Relaxed structures from a DFT study of Fe on Si's site at the 30° Shockley partial in Si (Fd-3m)

They can include metastable forms and reference structures, such as a clean host or a free molecule. Learned potentials proposed many of the starting structures, and made any amorphous part.

The defect in the dipole's cell (FeSi575, net moment 2 μB), relaxed in r2SCAN:
576
Lattice="20.5541 -18.8822 0.9265 19.5229 18.8822 -0.7957 0 0 15.3992" pbc="T T T"
Si 11.992 9.036 -0.315
Si 27.583 9.795 -0.254
Si 25.402 6.657 -0.156
Si 25.372 9.006 -0.176
Si 14.23 9.822 -0.199
Si 14.253 12.193 -0.178
Si 16.553 3.535 -0.077
Si 16.501 5.892 -0.145
Si 23.188 5.877 -0.11
Si 18.728 6.669 -0.115
Si 18.708 9.026 -0.133
Si 20.933 9.804 -0.129
Si 20.94 12.161 -0.103
Si 23.161 12.944 -0.13
Si 16.498 12.96 -0.114
Si 23.193 15.301 -0.066
Si 21.048 2.742 -0.021
Si 23.27 3.526 -0.029
Si 16.553 15.32 -0.041
Si 18.798 16.108 -0.018
Si 12.378 -0.413 0.14
Si 18.915 -0.395 0.088
Si 14.549 0.389 0.07
Si 21.12 0.388 0.073
Si 12.421 -2.782 0.264
Si 25.762 -2.739 0.262
Si 28.088 -6.653 0.407
Si 10.29 -6.041 0.43
Si 10.283 -3.732 0.432
Si 30.321 -5.82 0.51
Si 30.319 -3.424 0.454
Si 8.055 -6.75 0.559
Si 5.878 -2.78 0.67
Si 32.568 -2.643 0.835
Si 5.951 -0.398 0.847
Si 3.786 0.406 0.937
Si 39.544 -0.406 1.065
Si 37.353 0.404 1.117
Si 4.065 2.762 1.158
Si 6.334 3.528 1.24
Si 32.75 -0.265 1.296
Si 33.24 3.628 1.337
Si 6.379 5.894 1.317
Si 33.168 5.962 1.449
Si 31.021 3.067 1.5
Si 8.628 6.651 1.518
Si 28.752 6.65 1.629
Si 28.713 9.004 1.64
Si 10.876 9.85 1.581
Si 9.184 -0.629 1.715
Si 10.95 2.693 1.68
Si 13.137 5.883 1.683
Si 15.355 9.038 1.739
Si 13.174 3.518 1.765
Si 19.848 5.881 1.818
Si 26.538 5.879 1.756
Si 15.367 6.674 1.762
Si 22.067 6.659 1.811
Si 22.042 9.013 1.792
Si 17.589 9.813 1.787
Si 24.26 9.791 1.755
Si 24.257 12.14 1.776
Si 17.605 12.174 1.814
Si 19.836 12.954 1.83
Si 17.684 2.745 1.87
Si 24.428 2.743 1.901
Si 19.904 3.526 1.88
Si 26.668 3.533 1.878
Si 19.884 15.311 1.9
Si 22.111 16.104 1.882
Si 15.595 -0.4 2.044
Si 22.274 -0.397 1.987
Si 28.819 -0.327 1.987
Si 11.244 0.366 2.036
Si 17.8 0.392 2.009
Si 24.483 0.387 1.958
Si 17.962 -16.11 2.084
Si 20.19 -15.318 2.071
Si 20.244 -12.96 2.141
Si 20.179 -3.532 2.115
Si 15.724 -2.755 2.128
Si 22.398 -2.751 2.124
Si 22.474 -12.177 2.162
Si 15.848 -12.143 2.18
Si 15.832 -9.799 2.216
Si 22.491 -9.816 2.193
Si 18.046 -9.019 2.184
Si 24.723 -9.035 2.243
Si 18.019 -6.668 2.175
Si 24.713 -6.671 2.225
Si 13.571 -5.911 2.237
Si 20.235 -5.886 2.169
Si 13.527 -3.557 2.19
Si 26.91 -3.509 2.229
Si 11.393 -9.074 2.337
Si 26.945 -5.876 2.305
Si 9.17 -2.89 2.324
Si 29.133 -2.664 2.313
Si 30.805 0.823 2.31
Si 29.202 -9.847 2.404
Si 11.377 -6.736 2.364
Si 31.446 -6.647 2.466
Si 6.947 -5.97 2.498
Si 6.963 -3.629 2.544
Si 33.689 -5.873 2.657
Si 33.724 -3.498 2.731
Si 7.255 0.362 2.695
Si 36.001 -2.761 2.814
Si 2.714 -0.408 2.856
Si 0.523 0.4 2.907
Si 36.264 -0.406 3.03
Si 34.098 0.412 3.128
Si 7.479 2.704 3.148
Si 34.182 2.784 3.285
Si 32.007 6.66 3.386
Si 9.749 3.433 3.536
Fe 29.924 3.356 3.47
Si 29.851 5.69 3.473
Si 9.754 5.827 3.477
Si 11.992 9.037 3.534
Si 11.989 6.654 3.58
Si 14.228 9.828 3.649
Si 27.595 9.782 3.576
Si 14.319 2.737 3.731
Si 16.496 5.887 3.704
Si 23.193 5.876 3.732
Si 18.723 6.666 3.733
Si 25.408 6.659 3.68
Si 18.707 9.024 3.714
Si 25.377 9.009 3.666
Si 20.933 9.805 3.718
Si 14.245 12.202 3.669
Si 20.945 12.163 3.743
Si 23.169 12.946 3.715
Si 16.491 12.963 3.74
Si 21.038 2.739 3.81
Si 16.545 3.528 3.772
Si 23.253 3.522 3.793
Si 16.539 15.323 3.814
Si 23.215 15.304 3.777
Si 18.782 16.109 3.837
Si 18.953 -0.397 3.925
Si 25.484 -0.431 3.937
Si 21.158 0.386 3.909
Si 27.64 0.374 3.89
Si 27.74 2.732 3.872
Si 21.275 -16.115 3.988
Si 16.875 -15.306 4.035
Si 23.519 -15.322 4.016
Si 19.053 -2.753 4.03
Si 12.225 -0.432 4.045
Si 14.437 0.386 3.95
Si 16.919 -12.951 4.097
Si 23.578 -12.963 4.09
Si 19.14 -12.171 4.075
Si 19.146 -9.815 4.107
Si 21.369 -9.036 4.115
Si 14.687 -6.697 4.148
Si 21.347 -6.681 4.103
Si 16.897 -5.9 4.101
Si 23.571 -5.906 4.135
Si 23.515 -3.553 4.073
Si 16.844 -3.545 4.052
Si 12.414 -2.779 4.12
Si 25.733 -2.766 4.119
Si 25.82 -12.187 4.159
Si 12.499 -9.877 4.223
Si 25.845 -9.819 4.182
Si 14.704 -9.051 4.151
Si 28.084 -9.036 4.301
Si 28.091 -6.655 4.256
Si 10.246 -5.925 4.285
Si 10.225 -3.563 4.295
Si 30.337 -3.441 4.293
Si 8.052 -6.748 4.402
Si 30.327 -5.831 4.354
Si 5.919 -2.8 4.51
Si 6.131 -0.436 4.633
Si 32.608 -2.7 4.659
Si 3.923 0.388 4.741
Si 30.86 0.695 4.769
Si 39.481 -0.404 4.949
Si 32.929 -0.353 5.015
Si 37.286 0.403 5.012
Si 4.085 2.753 4.996
Si 6.348 3.518 5.074
Si 33.057 3.641 5.196
Si 6.388 5.888 5.158
Si 33.134 5.966 5.302
Si 8.633 6.648 5.363
Si 28.745 6.593 5.415
Si 10.875 9.848 5.432
Si 10.925 2.68 5.544
Si 30.842 2.907 5.498
Si 13.128 5.872 5.535
Si 28.711 8.962 5.461
Si 13.16 3.503 5.618
Si 26.514 5.877 5.601
Si 15.361 6.668 5.611
Si 15.353 9.033 5.584
Si 22.041 9.012 5.638
Si 17.589 9.809 5.634
Si 24.259 9.788 5.598
Si 24.252 12.137 5.627
Si 28.948 -0.365 5.72
Si 17.687 2.746 5.714
Si 24.326 2.73 5.742
Si 19.906 3.526 5.723
Si 26.518 3.529 5.692
Si 19.848 5.881 5.664
Si 22.067 6.659 5.652
Si 17.608 12.169 5.658
Si 19.84 12.952 5.675
Si 19.891 15.31 5.74
Si 22.121 16.104 5.72
Si 15.629 -0.403 5.848
Si 17.825 0.392 5.83
Si 17.948 -16.111 5.941
Si 20.18 -15.317 5.926
Si 22.232 -0.409 5.871
Si 24.425 0.379 5.857
Si 20.237 -12.96 5.995
Si 15.825 -12.154 6.036
Si 22.468 -12.174 6.015
Si 22.488 -9.815 6.044
Si 18.036 -9.027 6.036
Si 18.011 -6.675 6.03
Si 20.227 -5.895 6.022
Si 13.531 -3.565 6.036
Si 20.169 -3.541 5.969
Si 15.727 -2.758 5.968
Si 22.384 -2.761 5.979
Si 11.089 0.346 5.985
Si 15.821 -9.808 6.069
Si 24.722 -9.035 6.096
Si 24.714 -6.672 6.075
Si 13.572 -5.921 6.076
Si 26.915 -3.512 6.077
Si 29.153 -2.69 6.148
Si 11.387 -9.097 6.151
Si 11.377 -6.754 6.16
Si 26.948 -5.879 6.154
Si 29.203 -9.85 6.252
Si 31.443 -6.649 6.32
Si 6.941 -5.973 6.346
Si 9.143 -2.879 6.3
Si 6.945 -3.634 6.42
Si 33.686 -5.882 6.516
Si 33.722 -3.509 6.597
Si 7.091 0.39 6.647
Si 35.987 -2.756 6.675
Si 2.773 -0.407 6.651
Si 0.579 0.398 6.713
Si 36.132 -0.39 6.921
Si 9.141 -0.626 6.956
Si 33.918 0.433 7.028
Si 7.452 2.721 7.017
Si 34.109 2.795 7.118
Si 9.748 5.831 7.331
Si 32.023 6.713 7.258
Si 9.736 3.442 7.391
Si 29.818 5.916 7.382
Si 11.986 6.653 7.431
Si 11.993 9.034 7.383
Si 27.586 9.774 7.397
Si 29.805 3.568 7.474
Si 25.391 6.66 7.525
Si 25.369 9.007 7.513
Si 14.232 9.819 7.498
Si 14.255 12.189 7.516
Si 14.333 2.737 7.577
Si 27.628 2.758 7.613
Si 16.552 3.536 7.62
Si 16.5 5.894 7.552
Si 23.177 5.877 7.581
Si 18.727 6.669 7.582
Si 18.707 9.026 7.564
Si 20.932 9.804 7.567
Si 20.939 12.162 7.594
Si 23.16 12.943 7.565
Si 16.499 12.958 7.583
Si 23.193 15.3 7.63
Si 27.827 0.414 7.663
Si 21.011 2.738 7.669
Si 23.216 3.525 7.653
Si 16.555 15.317 7.654
Si 18.799 16.107 7.68
Si 21.289 -16.116 7.828
Si 12.378 -0.415 7.838
Si 18.907 -0.399 7.789
Si 25.619 -0.401 7.754
Si 14.549 0.388 7.769
Si 21.11 0.384 7.775
Si 16.831 -15.312 7.869
Si 23.531 -15.326 7.855
Si 16.906 -12.958 7.948
Si 23.584 -12.966 7.933
Si 19.131 -12.175 7.926
Si 16.837 -3.539 7.904
Si 23.526 -3.54 7.921
Si 19.044 -2.753 7.882
Si 25.826 -12.195 8.003
Si 19.144 -9.818 7.957
Si 25.846 -9.825 8.03
Si 14.705 -9.036 8.005
Si 21.368 -9.035 7.966
Si 14.68 -6.686 8.002
Si 21.352 -6.677 7.952
Si 16.89 -5.893 7.953
Si 23.578 -5.897 7.984
Si 12.421 -2.785 7.96
Si 25.752 -2.75 7.964
Si 12.492 -9.824 8.082
Si 28.087 -6.66 8.108
Si 10.289 -6.048 8.121
Si 10.283 -3.738 8.127
Si 28.084 -9.041 8.15
Si 8.057 -6.765 8.232
Si 30.321 -5.833 8.209
Si 30.326 -3.442 8.154
Si 5.877 -2.78 8.364
Si 32.596 -2.71 8.53
Si 5.95 -0.398 8.544
Si 3.785 0.405 8.635
Si 39.542 -0.406 8.758
Si 37.349 0.4 8.806
Si 4.069 2.76 8.853
Si 6.337 3.527 8.938
Si 32.812 -0.369 8.977
Si 6.38 5.893 9.016
Si 33.109 3.615 9.108
Si 33.133 5.951 9.162
Si 8.629 6.648 9.218
Si 28.693 6.727 9.302
Si 28.686 9.059 9.324
Si 10.876 9.844 9.281
Si 9.185 -0.631 9.412
Si 10.953 2.693 9.38
Si 30.911 2.868 9.383
Si 13.138 5.883 9.383
Si 26.502 5.896 9.448
Si 15.356 9.04 9.44
Si 24.259 9.793 9.448
Si 13.177 3.518 9.465
Si 26.531 3.544 9.535
Si 19.844 5.882 9.517
Si 15.368 6.675 9.463
Si 22.064 6.662 9.506
Si 22.041 9.015 9.489
Si 17.591 9.812 9.487
Si 24.257 12.141 9.471
Si 17.605 12.172 9.513
Si 19.837 12.952 9.529
Si 17.678 2.746 9.572
Si 24.337 2.743 9.581
Si 19.894 3.527 9.583
Si 19.885 15.31 9.599
Si 22.112 16.102 9.581
Si 15.594 -0.4 9.744
Si 22.266 -0.402 9.691
Si 28.819 -0.381 9.663
Si 11.244 0.365 9.734
Si 17.798 0.393 9.711
Si 24.469 0.389 9.661
Si 17.947 -16.113 9.766
Si 20.181 -15.319 9.759
Si 20.241 -12.963 9.839
Si 20.175 -3.536 9.815
Si 15.723 -2.754 9.827
Si 22.392 -2.755 9.825
Si 15.822 -12.156 9.89
Si 22.472 -12.18 9.86
Si 15.822 -9.807 9.919
Si 22.487 -9.82 9.892
Si 18.038 -9.026 9.885
Si 24.719 -9.041 9.943
Si 18.014 -6.673 9.875
Si 24.707 -6.679 9.925
Si 13.57 -5.907 9.936
Si 20.231 -5.891 9.869
Si 13.526 -3.554 9.888
Si 26.898 -3.528 9.928
Si 11.387 -9.066 10.035
Si 26.938 -5.891 10.005
Si 9.17 -2.892 10.019
Si 29.122 -2.705 10.011
Si 30.883 0.606 9.968
Si 29.202 -9.851 10.104
Si 11.375 -6.729 10.062
Si 31.449 -6.654 10.167
Si 6.949 -5.976 10.18
Si 6.964 -3.633 10.234
Si 33.698 -5.898 10.362
Si 33.743 -3.534 10.436
Si 7.255 0.359 10.394
Si 36.011 -2.77 10.515
Si 2.712 -0.41 10.554
Si 0.521 0.397 10.603
Si 36.286 -0.415 10.73
Si 34.123 0.388 10.821
Si 7.479 2.701 10.848
Si 34.209 2.769 10.973
Si 32.031 6.723 11.106
Si 9.749 3.432 11.236
Si 29.788 3.727 11.241
Si 9.755 5.825 11.178
Si 29.791 6.033 11.228
Si 11.993 9.036 11.236
Si 11.989 6.653 11.281
Si 27.578 9.819 11.275
Si 14.321 2.739 11.434
Si 27.656 2.771 11.447
Si 16.497 5.889 11.406
Si 23.183 5.883 11.432
Si 18.726 6.667 11.435
Si 25.393 6.674 11.381
Si 18.709 9.025 11.415
Si 25.369 9.023 11.367
Si 14.229 9.825 11.355
Si 20.936 9.804 11.419
Si 14.247 12.198 11.381
Si 20.947 12.162 11.443
Si 23.172 12.944 11.415
Si 16.493 12.959 11.442
Si 21.026 2.743 11.518
Si 16.548 3.53 11.478
Si 23.233 3.53 11.503
Si 16.543 15.319 11.518
Si 23.216 15.302 11.477
Si 18.786 16.106 11.538
Si 18.954 -0.394 11.627
Si 25.523 -0.397 11.631
Si 21.158 0.39 11.613
Si 27.695 0.403 11.563
Si 21.28 -16.117 11.673
Si 16.891 -15.31 11.723
Si 23.522 -15.324 11.708
Si 19.055 -2.748 11.73
Si 12.224 -0.429 11.745
Si 14.437 0.388 11.651
Si 16.923 -12.954 11.793
Si 23.58 -12.964 11.787
Si 19.142 -12.17 11.773
Si 19.148 -9.813 11.806
Si 21.372 -9.032 11.814
Si 14.694 -6.678 11.849
Si 21.351 -6.676 11.802
Si 16.903 -5.89 11.801
Si 23.576 -5.897 11.834
Si 16.848 -3.538 11.752
Si 23.523 -3.541 11.772
Si 12.414 -2.775 11.819
Si 25.743 -2.745 11.815
Si 25.821 -12.188 11.857
Si 12.51 -9.829 11.93
Si 25.845 -9.82 11.882
Si 14.715 -9.026 11.854
Si 28.085 -9.038 12.001
Si 28.092 -6.658 11.956
Si 10.245 -5.917 11.985
Si 10.224 -3.556 11.994
Si 30.342 -3.447 11.995
Si 8.044 -6.723 12.1
Si 30.33 -5.835 12.054
Si 5.922 -2.808 12.207
Si 6.131 -0.441 12.332
Si 32.626 -2.724 12.356
Si 3.922 0.385 12.44
Si 30.933 0.61 12.42
Si 32.988 -0.394 12.724
Si 39.488 -0.408 12.652
Si 37.296 0.399 12.715
Si 4.082 2.751 12.694
Si 6.346 3.517 12.772
Si 33.149 3.625 12.912
Si 6.387 5.887 12.857
Si 30.953 2.869 13.034
Si 33.15 5.96 13.001
Si 8.633 6.648 13.063
Si 10.875 9.851 13.133
Si 10.923 2.68 13.246
Si 13.128 5.872 13.237
Si 28.695 6.742 13.181
Si 28.688 9.07 13.192
Si 13.159 3.504 13.32
Si 26.506 5.901 13.302
Si 15.362 6.667 13.314
Si 15.355 9.032 13.289
Si 22.042 9.013 13.343
Si 17.59 9.808 13.336
Si 24.259 9.79 13.308
Si 24.252 12.139 13.331
Si 28.989 -0.352 13.413
Si 17.694 2.749 13.422
Si 24.355 2.748 13.434
Si 19.915 3.529 13.438
Si 26.554 3.549 13.376
Si 19.851 5.883 13.368
Si 22.07 6.66 13.361
Si 17.61 12.168 13.361
Si 19.842 12.951 13.376
Si 19.893 15.309 13.443
Si 22.123 16.103 13.422
Si 15.631 -0.398 13.548
Si 17.827 0.395 13.531
Si 17.985 -16.116 13.62
Si 20.204 -15.317 13.614
Si 22.249 -0.399 13.568
Si 24.446 0.394 13.552
Si 20.245 -12.959 13.689
Si 22.473 -12.172 13.712
Si 15.836 -12.149 13.732
Si 22.491 -9.812 13.743
Si 18.044 -9.021 13.736
Si 18.016 -6.669 13.729
Si 20.233 -5.888 13.721
Si 13.534 -3.554 13.737
Si 20.176 -3.534 13.668
Si 15.731 -2.752 13.669
Si 22.392 -2.752 13.678
Si 11.088 0.347 13.686
Si 15.829 -9.801 13.768
Si 24.724 -9.032 13.794
Si 24.716 -6.668 13.773
Si 13.577 -5.906 13.778
Si 26.916 -3.508 13.772
Si 29.151 -2.684 13.842
Si 11.392 -9.066 13.862
Si 11.381 -6.73 13.864
Si 26.95 -5.875 13.851
Si 29.203 -9.849 13.953
Si 31.443 -6.646 14.024
Si 9.143 -2.878 14.002
Si 6.941 -5.972 14.058
Si 6.945 -3.633 14.125
Si 33.683 -5.873 14.228
Si 33.715 -3.496 14.316
Si 7.089 0.389 14.347
Si 35.988 -2.757 14.377
Si 2.775 -0.408 14.353
Si 0.581 0.398 14.417
Si 36.147 -0.394 14.633
Si 9.14 -0.625 14.658
Si 33.939 0.435 14.74
Si 7.447 2.72 14.717
Si 34.231 2.787 14.783
Si 32.042 6.72 14.949
Si 29.858 3.583 14.99
Si 9.747 5.832 15.031
Si 29.833 5.931 15.047
Si 9.732 3.442 15.092
Si 11.985 6.654 15.131
Si 14.333 2.738 15.278
Si 27.691 2.774 15.291
Si 25.643 -0.389 15.448
Si 27.856 0.43 15.356
Si 21.291 -16.116 15.53
Si 16.914 -15.309 15.557
Si 23.532 -15.326 15.555
Si 16.928 -12.953 15.64
Si 23.585 -12.965 15.633
Si 19.146 -12.168 15.622
Si 16.841 -3.535 15.603
Si 23.535 -3.531 15.619
Si 19.049 -2.748 15.581
Si 25.827 -12.193 15.702
Si 19.153 -9.811 15.655
Si 25.848 -9.822 15.729
Si 14.713 -9.029 15.702
Si 21.376 -9.028 15.665
Si 14.685 -6.68 15.7
Si 21.358 -6.67 15.652
Si 16.895 -5.888 15.652
Si 23.585 -5.889 15.683
Si 12.501 -9.818 15.779
Si 28.085 -9.035 15.849
